Relaxed structures: Os(0001) on WO3(010) (monoclinic tungsten trioxide structure)

The metal film is strained to fit the substrate, and the learned potential PET-MAD placed it. DFT then relaxed the substrate's upper half and the film's two nearest planes, with the rest of the film rigid.

The substrate's slab alone (96 O and 32 W atoms), relaxed in r2SCAN+rVV10:
128
Lattice="-4.9554 5.3286 0 -10.8923 -10.6573 0 0 0 35.1749" pbc="T T F"
O -13.332 -5.062 5.506
O -10.078 -2.541 5.5
O -7.886 0.267 5.506
O -4.631 2.788 5.5
O -11.839 -6.628 7.172
O -6.818 -6.534 7.168
W -13.053 -5.098 7.167
W -10.271 -2.454 7.171
O -6.393 -1.299 7.172
O -1.372 -1.205 7.168
W -7.607 0.231 7.167
W -4.825 2.874 7.171
O -11.715 -3.875 7.33
O -6.269 1.454 7.33
O -12.058 -9.302 7.449
O -6.612 -3.973 7.449
O -14.489 -6.492 7.599
O -9.122 -3.933 7.634
O -9.043 -1.163 7.599
O -3.675 1.396 7.634
O -9.434 -9.123 7.674
O -3.988 -3.794 7.674
W -10.907 -8.024 7.947
W -5.461 -2.696 7.947
O -9.386 -6.577 7.955
W -8.034 -5.403 7.977
O -3.939 -1.248 7.955
W -2.587 -0.074 7.977
O -12.796 -5.304 9.489
O -10.701 -2.441 9.48
O -7.35 0.025 9.489
O -5.255 2.887 9.48
O -11.216 -7.94 9.642
O -7.598 -5.347 9.649
O -5.769 -2.612 9.642
O -2.152 -0.018 9.649
O -9.368 -9.124 11.185
W -13.015 -5.136 11.204
O -9.081 -3.785 11.218
O -3.922 -3.795 11.185
W -10.371 -2.43 11.188
W -7.569 0.192 11.204
O -3.635 1.543 11.218
W -4.925 2.899 11.188
O -9.55 -6.483 11.272
O -14.661 -6.399 11.279
O -4.104 -1.154 11.272
O -9.214 -1.071 11.279
O -11.668 -4.022 11.624
O -6.222 1.307 11.624
W -8.206 -5.394 11.748
W -2.759 -0.066 11.748
O -11.989 -9.434 11.836
W -10.837 -8.072 11.793
O -12.137 -6.699 11.801
O -6.543 -4.106 11.836
W -5.391 -2.744 11.793
O -11.85 -1.425 11.801
O -6.691 -1.37 11.801
O -6.404 3.903 11.801
O -10.335 -7.936 13.429
O -8.443 -5.219 13.435
O -4.888 -2.607 13.429
O -2.996 0.11 13.435
O -13.643 -5.219 13.567
O -10.089 -2.607 13.574
O -8.197 0.11 13.567
O -4.643 2.721 13.574
O -12.095 -6.754 15.2
O -6.937 -6.699 15.201
O -11.743 -4.106 15.168
W -10.592 -2.744 15.209
O -6.649 -1.425 15.2
O -1.491 -1.371 15.201
O -6.297 1.222 15.168
W -5.146 2.585 15.209
W -13.407 -5.395 15.254
W -7.961 -0.066 15.254
O -11.914 -9.351 15.377
O -6.468 -4.022 15.377
O -14.751 -6.483 15.731
O -9.46 -6.4 15.726
O -9.305 -1.154 15.731
O -4.014 -1.071 15.726
O -9.326 -9.114 15.785
W -10.617 -7.759 15.814
W -7.814 -5.136 15.798
O -9.123 -3.795 15.818
O -3.88 -3.786 15.785
W -5.171 -2.43 15.814
W -2.367 0.192 15.798
O -3.677 1.533 15.818
O -12.799 -5.348 17.354
O -10.972 -2.613 17.361
O -7.353 -0.02 17.354
O -5.526 2.716 17.361
O -10.95 -7.772 17.522
O -7.593 -5.303 17.512
O -5.504 -2.443 17.522
O -2.147 0.025 17.512
O -14.585 -6.581 19.048
W -13.236 -5.405 19.026
O -9.139 -1.252 19.048
W -7.789 -0.076 19.026
W -10.663 -2.698 19.055
W -5.216 2.631 19.055
O -9.191 -3.799 19.326
O -3.745 1.53 19.326
O -9.288 -6.496 19.398
O -14.326 -3.937 19.367
O -3.841 -1.168 19.398
O -8.88 1.392 19.367
O -11.816 -3.973 19.555
O -6.37 1.356 19.555
O -11.963 -9.204 19.678
O -6.517 -3.875 19.678
W -10.518 -7.784 19.832
O -12.018 -6.533 19.836
W -7.854 -5.1 19.835
W -5.072 -2.455 19.832
O -11.593 -1.299 19.831
O -6.572 -1.205 19.836
W -2.408 0.228 19.835
O -6.147 4.029 19.831
O -10.318 -7.869 21.502
O -8.141 -5.068 21.495
O -4.871 -2.541 21.502
O -2.695 0.261 21.495

The strained film alone (68 Os atoms), relaxed in r2SCAN+rVV10:
68
Lattice="-4.9554 5.3286 0 -10.8923 -10.6573 0 0 0 35.1749" pbc="T T F"
Os -11.584 -8.842 23.792
Os -7.215 -6.961 23.792
Os -9.954 -6.648 23.792
Os -12.693 -6.334 23.792
Os -5.584 -4.767 23.792
Os -8.323 -4.454 23.792
Os -11.062 -4.14 23.792
Os -13.801 -3.827 23.792
Os -3.954 -2.573 23.792
Os -6.692 -2.259 23.792
Os -9.431 -1.946 23.792
Os -2.323 -0.379 23.792
Os -5.062 -0.065 23.792
Os -7.801 0.248 23.792
Os -3.431 2.129 23.792
Os -6.17 2.442 23.792
Os -4.539 4.636 23.792
Os -10.303 -9.781 25.875
Os -8.672 -7.587 25.875
Os -11.411 -7.273 25.875
Os -14.15 -6.96 25.875
Os -7.042 -5.392 25.875
Os -9.781 -5.079 25.875
Os -12.52 -4.766 25.875
Os -5.411 -3.198 25.875
Os -8.15 -2.885 25.875
Os -10.889 -2.571 25.875
Os -3.78 -1.004 25.875
Os -6.519 -0.691 25.875
Os -9.258 -0.377 25.875
Os -2.15 1.19 25.875
Os -4.889 1.503 25.875
Os -7.628 1.817 25.875
Os -5.997 4.011 25.875
Os -11.581 -8.842 28.016
Os -7.212 -6.961 28.016
Os -9.951 -6.648 28.016
Os -12.69 -6.334 28.016
Os -5.581 -4.767 28.016
Os -8.32 -4.454 28.016
Os -11.059 -4.14 28.016
Os -13.798 -3.827 28.016
Os -3.951 -2.573 28.016
Os -6.689 -2.259 28.016
Os -9.428 -1.946 28.016
Os -2.32 -0.379 28.016
Os -5.059 -0.065 28.016
Os -7.798 0.248 28.016
Os -3.428 2.129 28.016
Os -6.167 2.442 28.016
Os -4.536 4.636 28.016
Os -10.299 -9.782 30.171
Os -8.668 -7.588 30.171
Os -11.407 -7.275 30.171
Os -14.146 -6.961 30.171
Os -7.038 -5.394 30.171
Os -9.777 -5.08 30.171
Os -12.516 -4.767 30.171
Os -5.407 -3.2 30.171
Os -8.146 -2.886 30.171
Os -10.885 -2.573 30.171
Os -3.776 -1.006 30.171
Os -6.515 -0.692 30.171
Os -9.254 -0.379 30.171
Os -2.146 1.189 30.171
Os -4.885 1.502 30.171
Os -7.624 1.815 30.171
Os -5.993 4.01 30.171
